Relaxed point defects in KCuZrS3 (Cmcm)

Each is one defect in a periodic cell, named by the atoms that it adds and removes. Nearby atoms may have rearranged, and its site needn't be the most stable one. Unless it was free, the lattice is the bulk crystal's, which may come from another functional.

Zr in place of one K atom (Cu10K9S30Zr11, charge +3), loosely relaxed in r2SCAN+rVV10:
60
Lattice="0 0 9.7688 -9.341 -6.9443 0 9.341 -6.9443 0" pbc="T T T"
Zr -1.921 -6.942 0.002
Zr 1.922 -6.945 0.001
Zr 0.001 -0.174 0.023
S 0 -8.523 0.549
S -3.656 -8.612 0.565
S 3.657 -8.616 0.563
S -1.744 -2.108 0.665
S 1.744 -2.109 0.663
Zr -0.001 -3.877 1.382
S -1.795 -5.703 2.334
S 1.796 -5.705 2.333
Cu -3.705 -7.327 2.434
Cu 3.712 -7.335 2.434
Cu 0 -7.151 2.382
S -5.699 -6.181 2.433
S 5.7 -6.18 2.433
S 0.001 -13.202 2.456
K -1.783 -10.544 2.522
K 1.783 -10.545 2.523
Cu -7.508 -7.664 2.468
Cu 7.509 -7.663 2.47
K -3.942 -3.539 2.584
K 3.941 -3.538 2.584
S -3.611 -8.551 4.332
S 3.611 -8.552 4.334
S 0 -8.441 4.259
S -1.906 -1.826 4.432
S 1.906 -1.826 4.432
Zr -5.637 -6.992 4.893
Zr 5.637 -6.992 4.892
Zr -1.868 -6.794 4.927
Zr 1.867 -6.793 4.926
Zr 0.001 -0.157 4.908
S -1.829 -12.276 5.44
S 1.83 -12.275 5.441
S -3.815 -5.199 5.405
S 3.814 -5.198 5.404
S 0 -5.081 5.354
Cu 0 -6.353 7.223
K -1.963 -3.377 7.234
K 1.962 -3.377 7.233
K 0 -10.354 7.323
K -3.62 -10.344 7.289
K 3.619 -10.343 7.289
S -1.839 -7.708 7.315
S 1.84 -7.708 7.315
Cu -3.777 -6.413 7.325
Cu 3.777 -6.411 7.325
S -5.562 -7.877 7.37
S 5.562 -7.877 7.37
Cu -7.476 -6.549 7.372
Cu 7.477 -6.55 7.372
S 0 -1.003 7.377
S 0 -5.077 9.083
S -1.815 -12.324 9.311
S 1.815 -12.323 9.312
S -3.809 -5.215 9.255
S 3.808 -5.215 9.255
Zr -5.557 -6.905 9.73
Zr 5.555 -6.905 9.73

Zr in place of one K atom (Cu10K9S30Zr11, charge +2, atomic moments summing to 0.6 μB), loosely relaxed in r2SCAN+rVV10:
60
Lattice="0 0 9.7688 -9.341 -6.9443 0 9.341 -6.9443 0" pbc="T T T"
Zr -1.944 -6.904 0.021
Zr 1.942 -6.906 0.021
Zr 0.002 -0.228 0.026
S 0 -8.506 0.536
S -3.644 -8.608 0.581
S 3.645 -8.608 0.58
S -1.839 -2.041 0.616
S 1.84 -2.043 0.614
Zr 0 -3.718 1.363
Cu -3.678 -7.295 2.439
Cu 3.68 -7.297 2.439
Cu 0 -7.234 2.417
S -5.702 -6.18 2.439
S 5.703 -6.179 2.439
S -1.765 -5.718 2.364
S 1.764 -5.719 2.364
S 0.001 -13.213 2.451
K -1.777 -10.541 2.485
K 1.778 -10.541 2.484
Cu -7.502 -7.668 2.47
Cu 7.503 -7.667 2.473
K -3.932 -3.558 2.562
K 3.932 -3.558 2.563
S -3.613 -8.557 4.322
S 3.614 -8.556 4.322
S 0.001 -8.485 4.31
S -1.901 -1.846 4.422
S 1.903 -1.846 4.421
Zr -5.63 -7.001 4.9
Zr 5.63 -7 4.899
Zr -1.861 -6.798 4.915
Zr 1.861 -6.797 4.914
Zr 0 -0.17 4.906
S -1.825 -12.283 5.426
S 1.826 -12.283 5.427
S -3.825 -5.201 5.403
S 3.825 -5.2 5.403
S -0.001 -5.084 5.357
Cu 0 -6.338 7.235
K -1.977 -3.406 7.24
K 1.977 -3.407 7.239
K -3.605 -10.342 7.322
K 0 -10.34 7.345
K 3.605 -10.342 7.322
S -1.847 -7.686 7.326
S 1.848 -7.686 7.325
Cu -7.48 -6.555 7.35
Cu 7.481 -6.554 7.35
Cu -3.796 -6.403 7.331
Cu 3.796 -6.403 7.331
S -5.568 -7.889 7.355
S 5.568 -7.888 7.355
S 0 -1.028 7.362
S 0 -5.049 9.116
S -1.797 -12.306 9.276
S 1.797 -12.306 9.276
S -3.856 -5.225 9.269
S 3.855 -5.226 9.27
Zr 5.636 -6.962 9.748
Zr -5.636 -6.965 9.75

Zr in place of one Cu atom (Cu9K10S30Zr11, charge +3), loosely relaxed in r2SCAN+rVV10:
60
Lattice="0 0 9.7688 -9.341 -6.9443 0 9.341 -6.9443 0" pbc="T T T"
Zr -5.695 -6.992 0.005
Zr 5.704 -6.99 0.004
S -3.718 -8.659 0.493
S 3.722 -8.654 0.491
S 0 -8.643 0.536
S -1.86 -1.746 0.515
S 1.862 -1.741 0.512
S 0 -13.05 2.441
K -1.894 -10.598 2.44
K 1.894 -10.597 2.439
Cu -7.469 -7.468 2.441
Cu -3.791 -7.504 2.443
Cu 3.794 -7.501 2.442
Cu 7.469 -7.47 2.442
S -5.61 -6.106 2.44
S 5.614 -6.103 2.44
S -2.036 -5.984 2.441
S 2.041 -5.979 2.44
K -3.813 -3.492 2.437
K 3.814 -3.49 2.436
K 0.001 -3.448 2.437
Zr 0.005 -7.216 2.453
S -3.72 -8.66 4.391
S -0.001 -8.659 4.355
S 3.723 -8.657 4.391
S -1.858 -1.749 4.367
S 1.86 -1.745 4.368
Zr -5.7 -6.991 4.872
Zr 5.706 -6.99 4.872
Zr 9.34 -6.942 4.895
Zr -2.062 -6.885 5.036
Zr 2.06 -6.884 5.032
S 0 -5.323 5.327
S -1.863 -12.176 5.395
S 1.865 -12.181 5.395
S -3.787 -5.208 5.411
S 3.788 -5.209 5.409
K 0.002 -10.394 7.327
K -3.733 -10.345 7.326
K 3.736 -10.346 7.325
S -5.618 -7.826 7.325
S -1.888 -7.85 7.328
S 1.892 -7.848 7.326
S 5.621 -7.824 7.325
Cu -7.475 -6.442 7.325
Cu -3.762 -6.429 7.325
Cu 0.001 -6.45 7.326
Cu 3.765 -6.428 7.325
Cu 7.476 -6.439 7.325
K -1.839 -3.378 7.319
K 1.84 -3.38 7.319
S 0 -0.869 7.326
S -3.786 -5.205 9.236
S 3.788 -5.208 9.239
S -1.865 -12.176 9.254
S 1.867 -12.182 9.256
S -0.002 -5.313 9.316
Zr -2.061 -6.88 9.619
Zr 2.058 -6.878 9.62
Zr 9.337 -6.94 9.76

Zr in place of one Cu atom (Cu9K10S30Zr11, charge +2, atomic moments summing to 0.7 μB), loosely relaxed in r2SCAN+rVV10:
60
Lattice="0 0 9.7688 -9.341 -6.9443 0 9.341 -6.9443 0" pbc="T T T"
S -3.73 -8.665 0.497
S 0.001 -8.662 0.51
S 3.735 -8.661 0.496
S -1.86 -1.743 0.514
S 1.861 -1.737 0.513
S 0 -13.045 2.441
K -1.9 -10.591 2.438
K 1.902 -10.59 2.438
Cu -7.472 -7.466 2.441
Cu -3.794 -7.503 2.442
Cu 3.797 -7.501 2.442
Cu 7.473 -7.468 2.441
S -5.613 -6.104 2.441
S 5.615 -6.104 2.44
S -2.053 -5.968 2.441
S 2.055 -5.967 2.44
K -3.809 -3.494 2.434
K 0 -3.458 2.435
K 3.81 -3.493 2.434
Zr 0.001 -7.217 2.459
S -3.734 -8.671 4.384
S 0 -8.685 4.387
S 3.738 -8.667 4.385
S -1.859 -1.746 4.366
S 1.86 -1.742 4.367
Zr -5.676 -6.976 4.881
Zr 5.686 -6.974 4.879
Zr -0.003 -0.008 4.892
Zr -2.027 -6.907 4.991
Zr 2.026 -6.906 4.99
S -0.001 -5.309 5.321
S -1.856 -12.177 5.397
S 1.857 -12.182 5.396
S -3.792 -5.213 5.411
S 3.795 -5.216 5.41
K 0.001 -10.357 7.329
K -3.726 -10.341 7.322
K 3.728 -10.342 7.322
S -5.622 -7.833 7.326
S -1.89 -7.824 7.33
S 1.892 -7.823 7.329
S 5.625 -7.832 7.325
Cu -7.477 -6.443 7.325
Cu -3.77 -6.428 7.326
Cu 0 -6.443 7.324
Cu 3.774 -6.428 7.326
Cu 7.478 -6.44 7.325
K -1.852 -3.393 7.318
K 1.854 -3.395 7.318
S -0.001 -0.879 7.326
S -3.792 -5.209 9.237
S 3.796 -5.212 9.238
S -1.857 -12.176 9.252
S 1.858 -12.182 9.253
S -0.001 -5.293 9.314
Zr -2.023 -6.896 9.67
Zr 2.022 -6.895 9.668
Zr -5.674 -6.974 9.766
Zr 5.682 -6.975 9.765
Zr -0.003 -0.005 9.763
